Relaxed crystal structures

Sb3Te2S8 (C2/m), relaxed in r2SCAN+rVV10:
{"group": "C2/m", "cell": {"a": 14.345, "b": 7.495, "c": 6.744, "beta": 107.87}, "sites": [["Sb", "2a", 0, 0, 0], ["Sb", "4h", 0, 0.2487, 0.5], ["Te", "4i", 0.2491, 0, 0.4457], ["S", "4i", 0.1052, 0, 0.7242], ["S", "4i", 0.3451, 0, 0.2227], ["S", "8j", 0.1212, 0.2418, 0.2481]]}

Y3SbTe2 (Immm), relaxed in r2SCAN+rVV10:
{"group": "Immm", "cell": {"a": 4.353, "b": 6.149, "c": 13.082}, "sites": [["Y", "2a", 0, 0, 0], ["Y", "4i", 0, 0, 0.3407], ["Sb", "2d", 0.5, 0, 0.5], ["Te", "4j", 0.5, 0, 0.1691]]}

La5SbTe4 (I4/m), relaxed in r2SCAN+rVV10:
{"group": "I4/m", "cell": {"a": 10.247, "c": 6.466}, "sites": [["Sb", "2a", 0, 0, 0], ["Te", "8h", 0.199, 0.4014, 0], ["La", "2b", 0, 0, 0.5], ["La", "8h", 0.2956, 0.0996, 0]]}
